Relaxed structures: amorphous SiO2/HfO2 with an oxide layer of 75% Sc and 25% Dy

Each slab has the added oxide between SiO2 below and HfO2 above. Learned potentials melted, quenched and relaxed it. DFT then relaxed only its middle, for up to 12 steps.

A slab (Dy2Hf24O108Sc6Si24), relaxed in r2SCAN:
164
Lattice="10.5 0 0 0 10.5 0 0 0 29" pbc="T T F"
O 4.412 6.795 5.451
O 7.144 5.593 5.552
O 6.762 8.245 5.59
O 9.366 8.758 5.599
O 7.743 0.365 5.785
O 1.712 7.989 5.781
O 9.973 4.476 6.033
O 1.966 5.513 5.987
Si 6.051 6.814 5.966
Si 2.872 6.86 6.171
Si 7.913 9.271 6.179
O 7.751 3.126 6.33
Si 8.308 4.665 6.356
Si 0.274 8.526 6.419
O 5.55 1.588 6.46
Si 7.18 1.645 6.66
Si 0.908 4.649 6.893
O 0.64 10.018 6.91
O 3.124 0.401 7.011
O 1.903 3.441 7.416
Si 4.538 0.977 7.579
O 5.881 6.712 7.578
O 10.245 7.582 7.619
O 3.268 7.054 7.749
O 8.402 5.485 7.753
O 7.734 9.245 7.828
Si 1.796 0.036 7.881
O 4.245 4.676 7.954
O 7.498 1.3 8.238
O 0.429 5.288 8.325
Si 4.544 6.226 8.336
Si 3.195 3.532 8.428
Si 9.655 6.299 8.404
O 5.365 10.351 8.429
O 4.045 2.17 8.536
O 1.057 1.199 8.776
Si 6.973 10.341 8.787
O 2.264 9.379 8.927
O 4.765 6.387 9.94
O 9.187 6.628 9.899
O 2.749 3.814 9.954
O 1.085 7.393 10.116
Si 1.581 8.904 10.32
Si 0.836 1.103 10.38
O 7.112 10.139 10.382
O 0.436 10.033 10.624
O 10.171 2.166 10.796
Si 10.384 6.666 10.978
O 5.068 8.714 10.97
Si 5.456 7.173 11.149
O 4.852 0.853 11.24
O 2.091 1.604 11.229
Sc 4.03 2.624 11.181
Si 5.798 10.124 11.393
O 5.678 3.677 11.457
O 7.019 6.847 11.542
O 0.319 5.284 11.572
Sc 1.345 3.63 11.654
O 2.214 8.752 11.88
O 8.275 3.368 11.994
O 10.066 7.804 12.154
Si 9.377 2.213 12.273
Si 6.78 3.529 12.585
O 8.855 0.793 12.697
O 3.046 3.706 12.674
O 5.035 6.791 12.755
Si 0.944 8.324 12.891
O 6.23 9.921 12.968
Si 6.738 6.524 13.15
O 0.092 2.803 13.227
O 6.761 4.955 13.552
O 1.567 7.057 13.666
O 6.565 2.478 13.773
O 0.482 9.516 13.822
Dy 8.689 9.474 13.76
Sc 3.542 7.679 13.964
O 7.565 7.436 14.154
Sc 3.254 4.262 14.513
Si 5.744 10.102 14.564
O 4.985 8.706 14.922
O 4.653 0.713 14.999
O 1.4 4.614 15.087
O 8.781 3.861 15.191
O 3.639 6.142 15.197
O 7.194 10.311 15.21
Hf 0.012 3.086 15.36
O 4.701 3.322 15.503
Hf 6.904 3.445 15.547
O 2.443 1.913 15.613
O 2.451 8.292 15.716
Dy 1.337 10.358 15.719
O 10.049 1.177 15.773
Hf 1.336 6.516 15.776
Si 4.039 1.889 15.969
O 9.281 9.088 15.982
O 9.938 6.312 16.326
Sc 8.221 7.466 16.551
O 7.259 1.937 16.771
Sc 4.382 7.577 16.765
Hf 8.446 0.242 16.906
O 6.292 7.024 16.896
O 0.143 3.526 17.393
O 6.862 4.392 17.356
O 4.428 1.762 17.512
O 1.593 6.047 17.707
O 1.139 9.864 17.693
O 7.153 9.622 17.9
O 4.048 9.049 18.127
Hf 10.086 5.357 18.277
O 4.342 6.272 18.345
O 8.418 6.522 18.4
O 9.021 1.395 18.59
Hf 7.421 2.826 18.679
Hf 6.381 6.031 18.72
Hf 0.062 2.506 19.248
Hf 2.269 9.672 19.211
Hf 5.623 9.683 19.202
O 8.956 3.93 19.273
O 3.354 3.949 19.416
Hf 2.702 5.818 19.388
Hf 4.363 2.312 19.476
O 6.303 1.214 19.624
O 3.778 0.466 19.74
O 6.2 4.136 19.735
O 0.93 4.515 19.726
O 1.208 0.962 19.775
O 1.884 7.769 19.799
O 6.231 7.84 19.769
O 5.032 2.575 21.421
O 10.286 2.573 21.397
O 5.031 6.074 21.419
O 10.285 6.072 21.397
O 5.031 9.573 21.421
O 10.284 9.573 21.397
O 2.314 2.567 21.606
O 7.559 2.576 21.604
O 2.313 6.069 21.603
O 7.558 6.073 21.605
O 2.314 9.569 21.606
O 7.556 9.574 21.607
Hf 1.2 0.818 21.885
Hf 6.444 0.825 21.902
Hf 1.199 4.318 21.882
Hf 6.444 4.324 21.903
Hf 1.199 7.819 21.882
Hf 6.444 7.823 21.902
Hf 3.779 2.567 23.004
Hf 9.036 2.573 22.984
Hf 3.778 6.068 23.002
Hf 9.036 6.072 22.984
Hf 3.779 9.568 23.004
Hf 9.035 9.572 22.984
O 2.631 0.818 23.425
O 5.074 0.822 23.376
O 7.888 0.826 23.419
O 10.327 0.823 23.352
O 2.631 4.318 23.419
O 5.075 4.322 23.378
O 7.89 4.325 23.42
O 10.33 4.32 23.352
O 2.631 7.817 23.42
O 5.075 7.819 23.377
O 7.889 7.823 23.419
O 10.328 7.823 23.351

A slab (Dy2Hf24O108Sc6Si24), relaxed in r2SCAN:
164
Lattice="10.5 0 0 0 10.5 0 0 0 29" pbc="T T F"
O 4.008 6.889 5.361
O 0.987 2.714 5.499
O 1.86 5.415 5.487
O 1.375 8.033 5.545
O 0.278 0.039 5.692
O 5.607 4.732 5.731
O 6.736 7.254 5.746
O 9.162 8.438 5.899
Si 2.464 6.873 5.958
O 5.872 1.86 6.082
Si 0.933 4.253 6.121
Si 5.41 6.345 6.055
O 9.908 4.815 6.226
Si 0.179 8.973 6.198
O 6.916 9.828 6.345
Si 1.073 1.298 6.351
Si 6.163 3.413 6.549
Si 7.649 8.38 6.537
O 2.594 0.757 6.572
O 7.766 3.491 6.567
Si 6.219 0.589 7.079
Si 8.824 4.387 7.367
O 2.664 7.051 7.578
O 1.383 4.031 7.65
O 5.21 6.527 7.654
O 4.829 0.07 7.775
O 0.377 8.959 7.796
O 0.527 1.597 7.881
Si 3.307 0.58 8.027
O 5.564 3.476 8.049
O 8.032 5.595 8.047
O 7.77 8.082 8.147
O 7.292 1.156 8.191
Si 3.836 6.4 8.505
O 3.392 2.081 8.649
Si 0.557 3.048 8.629
O 9.531 3.603 8.607
O 3.46 4.846 8.627
Si 4.21 3.451 8.913
O 2.446 10.055 8.989
Si 7.978 6.819 9.127
Si 1.006 9.322 9.24
Si 7.161 0.819 9.832
O 3.948 7.072 9.941
O 9.25 6.495 10.028
O 10.469 10.273 10.038
O 1.117 3.14 10.138
O 6.751 7.114 10.171
O 1.237 8.025 10.17
O 7.169 9.748 10.265
O 5.713 1.286 10.427
O 8.529 1.48 10.485
O 4.477 3.529 10.506
O 7.195 4.27 10.515
Sc 9.034 4.594 10.628
Si 6.781 8.426 11.133
Si 9.761 0.641 11.2
Si 4.658 2.139 11.334
O 3.097 1.616 11.443
Si 4.257 7.19 11.526
Si 1.692 2.469 11.58
Si 1.141 7.435 11.674
O 5.258 8.462 11.739
O 0.415 1.532 11.902
O 0.702 5.895 11.857
O 4.844 5.848 12.25
O 2.745 7.392 12.214
Sc 6.539 4.396 12.302
O 7.875 8.144 12.29
O 9.098 10.352 12.406
O 8.68 4.482 12.551
O 0.183 8.382 12.603
O 5.371 2.561 12.707
O 1.845 3.532 12.767
Si 9.141 8.859 13.04
Sc 3.106 5.402 13.506
Hf 10.297 5.194 13.57
O 9.35 6.674 14.248
O 6.662 4.184 14.47
O 8.773 9.123 14.614
O 7.368 1.631 14.695
O 10.086 3.487 14.693
O 1.522 5.419 14.67
Sc 5.302 2.349 14.818
O 3.961 4.034 14.755
O 3.869 6.743 14.827
O 3.396 1.416 15.1
Dy 1.819 3.185 15.151
Sc 5.449 5.623 15.387
Hf 8.254 3.286 15.495
O 6.616 7.135 15.498
Hf 8.47 7.384 15.853
Sc 2.747 7.585 16.148
Hf 7.706 0.295 16.191
O 5.766 0.663 16.47
O 1.499 9.254 16.49
O 8.394 5.127 16.627
Hf 2.999 0.312 16.719
O 9.146 1.668 16.685
O 4.055 8.987 16.859
O 6.643 3.001 16.985
O 10.267 7.171 17.029
O 1.557 1.927 17.086
O 8.128 9.022 17.092
O 0.732 4.348 17.282
O 5.225 5.267 17.355
Si 1.464 3.17 18.137
O 2.918 6.876 18.086
O 3.836 1.228 18.18
Hf 9.868 5.617 18.232
Hf 5.713 1.575 18.349
Hf 7.002 4.686 18.298
Hf 0.746 8.679 18.313
O 7.622 0.66 18.497
O 2.851 3.768 18.626
Hf 9.328 1.677 18.728
O 8.012 6.492 18.742
O 8.587 3.588 18.797
Hf 3.973 5.325 18.885
Hf 4.153 8.623 18.864
O 2.4 9.504 18.957
O 10.124 10.164 19.082
Dy 7.81 8.806 19.197
O 5.607 9.972 19.349
O 0.467 2.865 19.358
O 5.614 3.497 19.352
O 0.343 6.934 19.414
O 5.274 6.926 19.442
O 4.09 1.547 21.044
O 9.341 1.551 21.033
O 4.09 5.046 21.044
O 9.344 5.053 21.03
O 4.086 8.554 21.045
O 9.34 8.561 21.03
O 6.618 1.549 21.238
O 1.372 1.552 21.236
O 1.373 5.049 21.232
O 6.618 5.052 21.23
O 1.369 8.553 21.237
O 6.616 8.552 21.232
Hf 0.258 3.299 21.515
Hf 5.505 3.299 21.524
Hf 0.259 6.801 21.514
Hf 5.504 6.801 21.525
Hf 0.256 10.303 21.518
Hf 5.502 10.3 21.527
Hf 2.842 1.548 22.63
Hf 8.096 1.549 22.621
Hf 2.841 5.046 22.628
Hf 8.095 5.052 22.615
Hf 2.84 8.55 22.631
Hf 8.093 8.552 22.616
O 4.138 3.296 23
O 6.949 3.304 23.046
O 9.389 3.302 22.986
O 1.696 6.798 23.046
O 4.139 6.799 23.001
O 6.95 6.802 23.044
O 9.391 6.804 22.983
O 4.138 10.299 23.006
O 6.948 10.298 23.049
O 9.389 10.303 22.993
O 1.694 3.301 23.052
O 1.694 10.301 23.051

A slab (Dy2Hf24O108Sc6Si24), relaxed in r2SCAN:
164
Lattice="10.5 0 0 0 10.5 0 0 0 29" pbc="T T F"
O 7.545 0.778 5.294
O 10.329 0.141 5.41
O 1.851 8.677 5.522
O 4.796 1.503 5.638
O 2.401 5.958 5.739
O 2.276 0.732 5.788
O 6.737 3.185 5.806
Si 8.825 0.057 6.022
O 4.416 7.71 6.023
O 8.548 8.969 6.017
Si 6.364 1.635 6.051
Si 1.202 10.078 6.115
O 6.147 5.694 6.218
Si 2.773 7.508 6.175
O 2.776 3.269 6.298
Si 3.366 1.736 6.404
Si 2.027 4.667 6.707
O 0.393 4.509 6.754
Si 6.69 4.343 6.918
O 9.346 6.672 6.958
Si 5.548 6.995 6.979
Si 8.456 7.984 7.283
O 8.212 4.478 7.461
O 6.854 7.806 7.491
O 8.913 0.657 7.554
O 6.475 1.238 7.633
Si 9.656 5.201 7.569
O 0.888 9.844 7.705
O 2.497 7.604 7.774
O 3.584 1.217 7.92
O 5.593 3.934 8.06
O 2.55 5.073 8.195
O 4.798 6.534 8.339
Si 7.773 1.135 8.616
O 9.142 8.653 8.587
Si 3.217 6.475 8.685
Si 0.05 9.358 9.008
O 10.115 5.268 9.117
O 8.344 2.508 9.29
Si 3.826 1.263 9.495
Si 5.341 3.785 9.672
O 7.373 0.215 9.886
O 5.121 2.172 9.867
O 0.892 8.287 9.887
O 10.225 0.072 10.028
O 4.23 10.279 9.98
O 2.486 1.79 10.242
O 3.022 6.663 10.244
O 6.738 4.339 10.302
Si 7.931 3.33 10.637
O 4.231 4.378 10.644
Si 10.405 4.937 10.684
O 1.082 3.859 10.98
O 9.099 4.201 11.304
Si 0.759 7.839 11.441
Si 7.306 0.639 11.463
Si 1.686 2.422 11.501
O 0.107 6.349 11.47
Si 4.535 9.92 11.532
Si 3.51 7.236 11.647
O 4.687 8.308 11.567
Si 10.161 0.066 11.659
O 7.372 2.244 11.688
O 0.54 1.379 12.049
O 5.962 0.021 12.092
O 8.646 0.156 12.214
O 0.023 9.07 12.198
O 2.143 7.801 12.273
O 3.407 0.011 12.469
Sc 4.231 4.015 12.625
O 4.034 6.114 12.698
O 2.673 2.749 12.769
O 5.335 2.749 13.666
Sc 4.006 1.215 13.938
Si 4.351 6.436 14.324
O 5.827 7.022 14.464
O 4.048 4.922 14.824
O 3.427 7.61 14.904
O 7.224 9.397 15.246
O 4.172 10.181 15.263
O 0.2 2.083 15.428
O 0.275 4.72 15.433
O 0.119 9.942 15.421
O 3.542 2.321 15.55
Dy 9.012 3.515 15.521
O 0.168 7.393 15.482
Sc 1.725 8.591 15.622
Hf 5.471 8.684 15.636
Sc 1.759 3.29 15.735
Sc 5.343 3.473 15.662
Sc 9.05 8.72 15.666
O 7.071 4.524 15.774
Hf 0.12 0.795 16.987
Hf 0.182 6.077 16.991
O 8.646 7.13 17.024
O 8.687 1.913 17.099
O 5.732 1.948 17.172
O 5.317 7.146 17.212
O 2.083 7.184 17.23
O 1.813 1.947 17.32
O 1.834 9.803 17.31
Dy 3.693 0.696 17.36
O 1.972 4.582 17.43
O 5.187 4.566 17.499
O 9.065 4.631 17.475
O 5.595 9.752 17.472
O 8.928 9.825 17.47
Hf 7.157 5.724 17.562
Hf 7.219 0.61 17.843
Hf 3.602 5.874 17.89
O 0.106 7.225 18.788
O 0.036 1.933 18.938
Hf 5.418 3.139 19
Hf 1.817 3.161 19.01
Hf 9.007 3.203 19.008
Hf 5.407 8.412 19.025
Hf 8.954 8.381 18.982
Hf 1.857 8.546 18.966
O 3.71 2.122 19.052
O 7.142 7.251 19.071
O 7.199 1.992 19.284
O 7.141 4.556 19.283
O 3.668 7.263 19.276
O 3.646 9.767 19.362
O 0.186 4.411 19.505
O 3.602 4.59 19.479
O 0.17 9.65 19.486
O 7.179 9.794 19.452
O 1.909 3.359 21.105
O 5.411 3.358 21.102
O 8.913 3.36 21.1
O 1.902 8.61 21.097
O 5.412 8.608 21.097
O 8.922 8.61 21.097
O 1.91 0.637 21.291
O 5.411 0.634 21.293
O 8.913 0.637 21.288
O 1.908 5.885 21.293
O 5.409 5.883 21.294
O 8.91 5.886 21.289
Hf 0.158 4.768 21.585
Hf 3.657 4.769 21.587
Hf 7.16 4.77 21.584
Hf 0.161 10.018 21.582
Hf 3.658 10.023 21.58
Hf 7.163 10.021 21.579
Hf 1.91 2.103 22.687
Hf 5.411 2.106 22.684
Hf 8.913 2.104 22.682
Hf 1.907 7.357 22.681
Hf 5.41 7.356 22.681
Hf 8.912 7.356 22.68
O 3.656 8.649 23.049
O 7.163 8.649 23.049
O 0.16 0.953 23.11
O 3.66 0.957 23.108
O 7.162 0.956 23.107
O 0.156 3.396 23.058
O 3.66 3.399 23.06
O 7.162 3.398 23.055
O 0.157 6.204 23.109
O 3.659 6.21 23.109
O 7.16 6.208 23.107
O 0.161 8.648 23.06

A slab (Dy2Hf24O108Sc6Si24), relaxed in r2SCAN:
164
Lattice="10.5 0 0 0 10.5 0 0 0 29" pbc="T T F"
O 3.939 5.173 5.384
O 6.318 6.711 5.361
O 8.316 8.392 5.54
O 1.421 1.264 5.615
O 9.181 1.003 5.681
O 1.202 4.577 5.68
O 3.978 0.631 5.816
O 5.67 9.144 5.848
O 0.269 9.429 5.816
O 8.992 4.563 5.878
O 10.44 6.802 5.887
O 6.534 1.057 6.04
Si 5.37 5.598 6.053
Si 6.825 8.054 6.123
Si 0.126 0.5 6.199
O 6.305 4.277 6.209
Si 9.786 8.22 6.246
Si 2.709 4.539 6.272
Si 10.389 5.257 6.36
Si 5.329 0.082 6.49
Si 2.78 1.459 6.484
O 3.137 3.019 6.569
Si 7.97 1.132 6.763
Si 7.769 4.099 6.868
O 8.038 2.604 7.398
O 4.993 6.322 7.454
O 2.613 5.385 7.656
O 0.086 0.824 7.811
O 7.034 8.044 7.751
O 9.595 8.329 7.862
O 8.042 10.459 7.875
O 2.591 0.856 7.985
O 10.423 5.112 7.995
O 5.168 0.045 8.113
O 7.86 4.992 8.217
Si 8.206 8.943 8.44
Si 3.793 6.082 8.497
Si 1.27 0.757 8.912
O 5.243 2.312 9.142
Si 9.235 4.966 9.087
O 4.548 4.939 9.406
Si 5.078 0.735 9.581
O 3.169 7.103 9.567
O 1.5 2.036 9.941
O 1.295 9.962 9.857
O 9.19 3.645 9.999
O 8.284 8.805 10.038
Si 5.075 3.606 10.093
O 9.07 6.221 10.1
O 6.163 0.072 10.541
O 3.689 0.722 10.489
O 6.529 3.763 10.783
Si 9.188 7.63 10.84
O 0.224 7.993 10.841
Si 2.777 1.981 10.99
O 3.847 3.238 11.128
Si 8.079 3.417 11.161
Si 3.295 6.94 11.206
Si 1.223 9.175 11.286
O 4.92 7.051 11.458
O 8.338 1.9 11.689
O 2.566 8.324 11.802
Sc 7.09 9.552 11.923
O 2.619 5.765 12.073
O 8.44 7.909 12.236
O 8.353 4.372 12.416
O 2.183 2.079 12.485
O 0.795 10.055 12.543
Si 5.525 7.052 12.974
O 6.774 6.035 13.178
Si 8.203 1.628 13.303
O 0.264 6.819 13.349
O 5.971 8.568 13.328
O 7.606 0.161 13.428
Sc 2.595 4.031 13.461
Sc 0.96 1.114 13.834
O 7.095 2.778 13.836
Si 7.357 4.532 13.776
O 4.28 6.663 13.9
Sc 9.015 6.971 13.979
Hf 2.024 7.291 14.063
O 9.554 1.861 14.16
O 1.358 3.03 14.696
O 8.631 5.04 14.716
O 3.955 3.539 14.87
O 2.346 5.562 14.938
O 4.654 0.932 15.038
O 6.15 4.61 15.037
O 3.19 8.755 15.002
Dy 5.316 9.413 15.425
O 1.708 0.588 15.637
Hf 5.913 2.302 15.65
Hf 4.345 5.526 15.625
O 0.879 7.922 15.708
Dy 10.029 3.482 15.892
O 8.576 7.389 15.923
Sc 2.757 2.315 16.156
O 7.007 0.667 16.258
O 5.733 6.943 16.263
Sc 7.394 5.771 16.392
O 7.691 3.426 16.527
Hf 2.132 9.355 16.629
O 4.673 2.435 17.292
O 9.447 5.261 17.329
Hf 10.066 7.285 17.326
O 4.078 9.41 17.362
O 1.428 2.979 17.516
O 3.837 5.326 17.503
O 9.608 9.432 17.483
O 9.501 2.045 17.584
Hf 8.205 0.325 17.839
O 1.408 8.117 18.125
Hf 8.22 3.736 18.424
O 6.797 5.204 18.439
O 1.468 0.297 18.547
O 6.823 9.568 18.549
O 7.126 2.05 18.886
Hf 0.465 2.054 19.008
Hf 4.95 5.578 19.045
Hf 5.04 9.186 19.092
Hf 5.2 2.116 19.189
O 9.643 7.573 19.337
Hf 0.256 9.298 19.291
O 4.303 0.431 19.699
O 9.513 0.446 19.669
O 9.712 3.618 19.699
O 4.34 3.816 19.735
O 4.399 7.384 19.663
O 0.322 2.116 21.343
O 5.572 2.117 21.345
O 0.323 5.625 21.341
O 5.573 5.622 21.345
O 0.324 9.123 21.342
O 5.573 9.123 21.344
O 3.045 2.126 21.538
O 8.294 2.127 21.538
O 3.046 5.625 21.539
O 8.294 5.626 21.537
O 3.045 9.125 21.538
O 8.296 9.124 21.538
Hf 4.161 0.375 21.828
Hf 9.411 0.376 21.826
Hf 4.16 3.876 21.831
Hf 9.408 3.877 21.827
Hf 4.16 7.377 21.828
Hf 9.411 7.375 21.826
Hf 1.575 2.123 22.927
Hf 6.825 2.123 22.929
Hf 1.574 5.624 22.927
Hf 6.825 5.625 22.929
Hf 1.575 9.124 22.927
Hf 6.827 9.124 22.928
O 0.281 0.375 23.299
O 5.532 0.376 23.3
O 0.282 3.877 23.297
O 5.532 3.874 23.302
O 0.281 7.377 23.299
O 5.532 7.378 23.3
O 2.722 0.375 23.351
O 7.973 0.374 23.351
O 2.722 3.874 23.355
O 7.973 3.876 23.354
O 2.722 7.374 23.352
O 7.974 7.373 23.353

A slab (Dy2Hf24O108Sc6Si24), relaxed in r2SCAN:
164
Lattice="10.5 0 0 0 10.5 0 0 0 29" pbc="T T F"
O 1.486 5.811 5.222
O 1.448 0.438 5.515
O 2.027 2.975 5.478
O 0.643 8.482 5.578
O 9.312 0.175 5.896
O 3.98 1.221 5.893
Si 1.259 4.335 5.935
O 10.128 4.132 5.974
O 6.756 0.891 6.058
Si 1.515 7.2 6.131
O 5.111 9.277 6.139
Si 0.287 9.986 6.137
Si 2.407 1.551 6.211
O 3.102 7.544 6.344
Si 5.26 0.381 6.464
Si 8.188 0.898 6.87
Si 4.492 8.036 7.022
O 8.543 2.497 7.197
Si 9.067 4.085 7.23
O 7.865 5.227 7.151
O 5.612 6.841 7.218
O 1.867 4.511 7.438
O 0.76 6.857 7.537
O 2.063 1.444 7.841
O 0.387 9.993 7.761
Si 6.961 6.324 8.017
O 5.217 0.581 8.064
O 8.077 10.421 8.216
Si 0.943 5.465 8.358
O 7.754 7.709 8.449
O 10.018 4.666 8.481
O 4.125 8.691 8.479
Si 0.948 0.635 8.762
Si 7.753 9.164 9.205
Si 4.861 9.972 9.172
O 6.278 5.712 9.402
O 0.097 1.643 9.66
O 1.676 5.89 9.75
O 1.72 10.059 9.736
O 6.242 9.376 9.762
O 3.956 4.585 10.299
O 4.206 0.354 10.364
Sc 2.402 8.294 10.376
O 8.777 9.053 10.408
Si 5.022 5.846 10.472
O 4.088 7.134 10.502
O 1.469 3.58 10.65
Si 2.438 4.851 10.823
Si 0.796 2.179 11.034
Si 3.352 0.445 11.738
O 1.979 1.31 11.694
O 1.069 7.701 11.673
O 5.687 5.678 11.98
Dy 9.527 7.971 12.004
O 10.069 2.267 12.066
O 3.12 9.387 12.087
O 2.45 5.269 12.384
O 4.132 1.162 12.989
O 0.01 9.588 13.193
O 9.014 6.218 13.254
O 5.18 3.499 13.383
Si 5.402 5.088 13.435
Si 9.847 2.669 13.601
Dy 1.899 8.53 13.611
O 8.473 3.543 13.691
Si 4.33 2.317 14.105
O 0.507 3.662 14.106
O 8.099 9.662 14.072
Si 8.379 5.095 14.161
Hf 1.998 4.922 14.313
O 6.753 5.394 14.35
Si 9.638 10.186 14.401
O 9.757 1.294 14.504
O 4.315 5.801 14.467
O 0.956 6.759 14.66
O 3.016 3.048 14.759
O 5.646 8.631 15.257
Si 7.246 8.968 15.303
O 2.72 9.688 15.282
O 5.154 1.663 15.366
O 7.934 7.507 15.518
O 9.193 5.102 15.684
O 10.24 9.299 15.695
Hf 9.964 7.228 16.02
Hf 5.583 6.561 16.076
O 1.957 4.977 16.338
Sc 4.374 10.265 16.293
O 8.037 2.799 16.47
O 7.475 9.954 16.55
Si 9.251 3.773 16.813
Sc 2.374 2.993 16.915
O 6.558 5.055 16.945
Hf 6.097 2.667 17.037
Sc 1.695 9.523 17.005
O 0.168 3.08 17.201
O 2.605 0.981 17.312
O 4.353 3.596 17.38
O 4.104 6.497 17.372
O 0.979 7.539 17.395
O 3.647 8.973 17.683
O 5.341 0.88 17.844
O 6.336 7.647 17.876
O 8.921 7.574 17.914
Hf 2.245 6.001 18.033
O 9.059 4.603 18.203
Hf 7.632 9.245 18.407
Hf 7.488 5.944 18.572
O 2.316 4.067 18.745
O 0.781 10.07 18.781
O 7.838 0.742 18.868
O 6.243 3.007 19.084
Hf 4.627 7.929 19.246
Sc 2.515 0.712 19.349
Hf 4.488 4.199 19.38
O 0.733 5.881 19.444
Hf 0.157 3.906 19.528
Hf 9.822 0.803 19.584
O 5.858 5.751 19.596
Sc 10.203 7.579 19.563
Hf 5.903 1.052 19.728
O 1.001 2.041 19.666
O 6.084 9.441 19.663
O 3.438 6.216 19.848
O 3.914 2.245 20
O 9.025 9.361 19.986
O 9.084 2.637 20.066
O 8.731 6.246 20.105
O 3.478 9.514 20.085
O 4.881 0.744 21.649
O 10.128 0.753 21.638
O 4.885 4.246 21.647
O 10.13 4.25 21.641
O 10.133 7.747 21.642
O 4.885 7.738 21.652
O 2.354 0.739 21.834
O 7.601 0.754 21.841
O 2.355 4.238 21.835
O 7.603 4.255 21.846
O 2.359 7.737 21.84
O 7.603 7.75 21.845
Hf 3.471 2.49 22.127
Hf 8.716 2.503 22.126
Hf 3.473 5.987 22.13
Hf 8.718 6.002 22.13
Hf 3.471 9.49 22.132
Hf 8.716 9.502 22.125
Hf 0.881 0.741 23.221
Hf 6.133 0.748 23.235
Hf 0.882 4.239 23.225
Hf 6.132 4.249 23.237
Hf 0.883 7.739 23.226
Hf 6.134 7.746 23.239
O 2.03 2.487 23.648
O 4.838 2.498 23.604
O 10.089 2.498 23.598
O 2.027 5.986 23.649
O 4.835 5.99 23.612
O 10.087 5.997 23.603
O 2.026 9.489 23.649
O 4.835 9.496 23.611
O 10.085 9.502 23.596
O 7.281 2.5 23.657
O 7.28 6.002 23.663
O 7.278 9.5 23.654

A slab (Dy2Hf24O108Sc6Si24), relaxed in r2SCAN:
164
Lattice="10.5 0 0 0 10.5 0 0 0 29" pbc="T T F"
O 3.78 10.468 5.242
O 1.109 0.936 5.321
O 9.047 0.356 5.532
O 6.567 9.819 5.501
O 8.426 7.992 5.659
Si 2.573 0.771 6.002
Si 8.095 9.594 6.033
Si 10.237 1.318 6.156
O 10.096 2.97 6.166
O 6.473 6.124 6.158
Si 5.128 10.182 6.166
O 3.135 2.263 6.34
O 8.878 5.301 6.405
Si 7.968 6.648 6.515
O 5.051 3.951 6.686
O 5.435 1.147 6.848
Si 4.541 2.48 7.136
Si 9.962 4.317 7.129
O 4.681 8.892 7.052
Si 5.628 5.337 7.309
O 0.673 5.413 7.408
O 2.347 10.496 7.437
O 8.275 9.634 7.646
O 10.433 0.871 7.711
O 2.32 7.533 7.827
O 4.578 6.407 7.916
O 7.896 7.128 8.084
Si 3.906 7.888 8.065
Si 0.96 6.769 8.302
O 10.276 7.886 8.289
Si 1.273 0.52 8.542
O 6.603 4.826 8.507
O 9.624 3.639 8.575
Si 8.754 8.41 8.598
O 4.354 2.448 8.743
O 1.819 1.912 9.188
O 4.328 8.365 9.537
Si 3.085 2.748 9.697
O 2.659 4.289 9.809
O 1.202 6.412 9.851
O 1.129 10.071 9.856
Si 9.223 3.561 10.129
Si 6.661 5.037 10.122
O 8.392 8.639 10.147
O 8.546 2.137 10.448
O 8.208 4.774 10.525
O 6.214 6.548 10.49
Si 2.321 5.607 10.678
Si 4.868 7.404 10.739
O 5.705 3.998 10.942
O 0.07 3.669 11.007
O 3.694 6.332 11.003
O 3.643 2.32 11.163
Si 1.153 9.673 11.441
O 6.258 1.481 11.492
Si 5.183 2.664 11.717
O 10.429 8.635 11.672
Si 8.785 8.935 11.71
Si 7.862 1.497 11.79
O 8.468 0.004 11.931
O 2.444 8.808 11.886
O 5.058 8.4 11.971
O 1.612 5.396 12.125
Si 0.586 4.171 12.449
O 0.966 0.421 12.498
O 3.983 0.246 12.736
Si 3.825 9.17 12.721
O 8.414 8.096 13.021
O 8.128 2.389 13.103
O 4.791 2.853 13.273
O 9.855 4.807 13.314
Sc 2.908 1.753 13.371
O 1.24 3.049 13.383
Dy 0.013 7.073 13.723
Si 0.631 0.273 14.199
O 3.862 8.612 14.225
O 0.144 9.247 14.411
Hf 9.377 3.191 14.586
O 6.947 10.115 14.6
O 2.028 0.732 14.795
O 9.889 1.138 14.817
O 1.645 6.335 14.807
Sc 8.622 9.262 15.07
Dy 5.923 2.63 15.165
O 7.73 4.077 15.286
Hf 5.319 9.368 15.312
O 9.126 7.303 15.581
O 4.813 0.791 15.807
O 0.182 3.941 15.889
O 4.419 3.963 15.871
Sc 2.1 4.993 15.943
Sc 7.551 6.011 15.969
O 6.123 7.553 16.011
O 8.643 9.508 17.218
O 4.909 9.271 17.4
O 8.781 2.259 17.494
O 6.08 2.403 17.545
O 8.793 5.642 17.54
O 3.541 5.784 17.482
O 6.207 5.588 17.625
O 0.909 5.705 17.596
O 0.682 9.298 17.626
O 0.766 2.167 17.747
O 3.501 2.351 17.741
Sc 9.922 7.538 17.698
Hf 4.93 7.29 17.809
Hf 9.948 0.541 17.937
Hf 4.72 0.763 17.864
Hf 10.054 3.942 17.889
Hf 4.677 4.026 17.908
O 3.238 7.696 19.004
O 3.159 0.328 19.103
Hf 7.412 2.287 19.118
O 8.512 7.565 19.146
Hf 2.107 2.259 19.186
Hf 7.498 5.725 19.211
Hf 2.14 5.869 19.156
Hf 1.917 9.225 19.195
Sc 7.492 9.309 19.21
O 8.566 0.527 19.392
O 8.555 3.974 19.407
O 3.222 4.123 19.391
O 6.014 0.538 19.467
O 5.981 7.455 19.504
O 0.683 0.483 19.648
O 0.727 4.007 19.595
O 5.999 3.986 19.626
O 0.724 7.471 19.611
O 1.866 2.252 21.268
O 7.119 2.252 21.274
O 1.869 5.748 21.266
O 7.118 5.753 21.274
O 1.868 9.249 21.268
O 7.121 9.249 21.272
O 4.593 2.254 21.47
O 9.839 2.253 21.462
O 4.591 5.755 21.468
O 9.841 5.755 21.461
O 4.591 9.256 21.47
O 9.843 9.253 21.462
Hf 0.456 0.504 21.75
Hf 0.456 4.003 21.748
Hf 0.457 7.504 21.749
Hf 5.707 0.504 21.761
Hf 5.707 4.006 21.759
Hf 5.705 7.506 21.76
Hf 3.12 2.253 22.854
Hf 8.373 2.251 22.856
Hf 3.119 5.751 22.855
Hf 8.374 5.754 22.855
Hf 3.118 9.252 22.856
Hf 8.375 9.25 22.856
O 1.827 0.503 23.223
O 7.081 0.502 23.231
O 1.826 4.004 23.222
O 7.08 4.006 23.231
O 1.826 7.503 23.223
O 7.079 7.508 23.23
O 4.267 0.504 23.285
O 9.522 0.502 23.277
O 4.268 4.004 23.282
O 9.52 4.004 23.274
O 4.265 7.504 23.283
O 9.522 7.502 23.279
